Relaxed structures from a DFT study of F on O's site in amorphous In-Ga-Zn oxide (In:Ga:Zn = 2:2:1)

They can include metastable forms and reference structures, such as a clean host or a free molecule. Learned potentials proposed many of the starting structures, and made any amorphous part.

A periodic cell (FGa28In28O97Zn14, charge -1), relaxed in HSE06:
168
Lattice="13.0333 0 0 0 13.0333 0 0 0 13.0333" pbc="T T T"
O 1.89 6.318 0.138
O 10.258 5.485 0.24
O 0.576 0.146 0.348
O 11.131 2.531 0.272
O 8.075 11.319 0.3
Zn 0.858 2.182 0.377
In 6.755 2.55 0.47
O 5.526 9.727 0.633
In 11.729 12.236 0.629
O 5.903 0.608 0.658
Zn 3.596 10.437 0.748
O 2.012 3.68 0.952
Zn 12.809 9.239 1.161
In 8.433 5.833 1.286
O 3.263 1.253 1.411
Ga 3.001 6.168 1.604
O 11.931 7.531 1.584
O 4.204 4.823 1.719
Ga 6.981 10.807 1.693
O 7.529 3.962 1.826
O 3.725 7.791 1.833
O 10.634 0.338 2.037
Ga 11.362 2.069 2.044
Ga 3.434 3.063 2.01
O 12.626 10.879 2.047
In 5.696 8.167 2.11
O 2.597 11.131 2.248
In 1.765 0.145 2.291
O 0.159 1.985 2.286
O 7.552 9.102 2.326
O 5.335 2.692 2.361
O 6.606 6.341 2.36
Ga 5.822 4.645 2.628
O 5.606 11.637 2.612
O 12.581 5.018 2.824
O 1.099 8.678 2.812
In 5.749 0.661 2.916
O 9.635 6.229 2.922
O 10.29 3.193 3.007
Ga 0.232 6.827 2.961
O 7.927 1.103 3.109
O 1.997 6.138 3.159
O 8.262 11.417 3.162
Zn 10.697 7.784 3.306
Ga 1.038 10.558 3.256
Ga 9.306 12.89 3.274
Zn 8.395 2.933 3.352
Ga 10.845 4.915 3.376
Zn 2.846 8.22 3.678
O 3.727 0.197 3.805
O 2.626 3.166 3.785
Zn 0.47 3.491 3.794
O 4.798 9.136 3.849
Ga 8.378 9.72 3.87
O 0.759 12.394 3.912
O 10.157 9.434 3.999
In 4.039 11.156 3.984
O 5.195 4.721 4.397
O 12.278 7.395 4.425
Zn 12.366 0.317 4.693
O 10.505 12.549 4.717
Zn 3.189 1.662 4.848
In 2.97 5.124 4.794
O 2.218 10.286 4.803
O 12.469 2.219 4.9
O 8.086 3.976 4.983
Zn 11.117 10.596 5.142
O 10.817 5.053 5.226
O 3.485 7.162 5.319
In 5.604 8.059 5.38
O 7.471 9.158 5.362
O 0.812 4.843 5.509
Ga 6.537 4.748 5.652
In 6.279 0.691 5.977
Ga 9.51 4.207 6.134
In 12.339 6.26 6.105
F 4.789 11.298 6.071
O 6.518 6.45 6.31
O 12.726 10.317 6.319
Ga 1.524 10.696 6.491
O 8.306 1.012 6.568
O 3.8 1.343 6.608
Ga 12.111 2.317 6.671
O 3.067 4.443 6.774
In 9.978 12.862 6.846
O 9.942 10.776 6.878
O 11.95 0.463 6.961
O 6.188 3.692 7.111
O 10.464 3 7.22
O 10.235 8.167 7.223
In 8.396 9.352 7.209
In 2.911 7.644 7.312
O 5.085 8.508 7.316
Ga 1.303 4.634 7.351
O 1.035 6.711 7.444
O 1.588 12.375 7.364
O 8.828 5.156 7.568
O 2.616 9.685 7.598
O 0.449 2.933 7.663
In 4.219 3.081 7.694
In 11.537 9.683 7.939
Ga 2.949 0.387 7.987
O 11.55 5.812 8.043
In 4.695 10.383 8.072
Ga 9.765 6.686 8.208
O 6.268 0.872 8.343
In 6.128 6.978 8.334
O 6.934 10.472 8.26
Ga 8.067 1.281 8.41
Zn 12.973 12.716 8.483
O 4.084 6.458 8.635
O 8.06 7.779 8.682
O 9.47 0.246 8.877
Ga 6.796 4.02 8.862
O 4.091 12.266 8.907
O 2.903 1.963 9.058
In 9.997 4.002 9.066
O 8.167 2.917 9.239
O 1.179 4.784 9.244
O 11.862 11.289 9.295
O 5.097 3.671 9.438
In 13.031 6.564 9.519
O 12.288 8.523 9.485
In 0.955 2.761 9.737
Ga 5.551 13.021 9.791
O 6.835 5.613 9.866
O 0.422 0.811 9.997
O 9.816 5.968 9.964
Ga 7.432 10.439 10.018
O 4.685 9.8 10.098
Zn 10.314 12.185 10.194
Ga 3.366 6.128 10.261
O 9.253 10.524 10.334
O 1.915 7.244 10.431
O 10.627 3.004 10.745
O 1.322 11.078 10.699
O 6.765 12.006 10.714
In 8.464 7.174 10.92
In 12.606 10 10.91
Zn 3.109 10.527 10.856
In 4.101 2.769 10.951
O 5.143 1.016 11.24
O 3.047 4.56 11.173
O 7.266 8.948 11.2
O 4.758 6.719 11.454
In 1.524 12.937 11.518
Ga 6.05 5.407 11.632
O 12.342 6.115 11.617
O 0.43 3.455 11.809
In 5.252 8.747 11.799
O 10.68 0.017 11.903
O 2.657 1.61 11.958
Ga 10.042 1.704 12.02
In 11.5 4.264 12.144
O 5.662 3.739 12.218
Ga 1.825 7.881 12.153
O 9.849 8.043 12.32
O 3.168 9.108 12.347
In 9.326 10.025 12.348
O 8.255 1.589 12.425
Ga 1.745 4.614 12.446
O 0.234 8.678 12.418
O 3.393 11.954 12.439
Zn 7.329 12.872 12.381
O 7.429 6.241 12.506
O 11.345 10.517 12.557
Ga 4.145 0.544 12.865
Ga 11.3 7.021 12.905
